Relaxed structures from a DFT study of gaseous IrMeF2; name: difluoro(methyl)iridium

They can include metastable forms and fragments. An ion may have rearranged or come apart. Learned potentials proposed many of the starting structures.

The neutral form of IrMeF2 (1 C, 2 F, 3 H and 1 Ir atoms, triplet), relaxed in ωB97X-D3(BJ):
7
pbc="F F F"
Ir 0.855 -0.344 -0.837
C -0.527 0.217 0.515
H -0.721 -0.651 1.146
H -1.429 0.514 -0.022
H -0.12 1.04 1.102
F 0.882 1.298 -1.685
F 1.061 -2.074 -0.219

The cation of IrMeF2 (1 C, 2 F, 3 H and 1 Ir atoms, charge +1, quartet), relaxed in ωB97X-D3(BJ):
7
pbc="F F F"
Ir 1.05 -0.217 -0.656
C -0.665 0.141 0.417
H -0.859 -0.796 0.941
H -1.429 0.385 -0.322
H -0.427 0.967 1.088
F 1.026 1.418 -1.439
F 1.305 -1.898 -0.029

The anion of IrMeF2 (1 C, 2 F, 3 H and 1 Ir atoms, charge -1, doublet), relaxed in ωB97X-D3(BJ):
7
pbc="F F F"
Ir 0.836 -0.346 -0.905
C -0.469 0.192 0.511
H -0.61 -0.626 1.229
H -1.44 0.437 0.058
H -0.108 1.082 1.043
F 0.864 1.445 -1.697
F 0.926 -2.184 -0.239
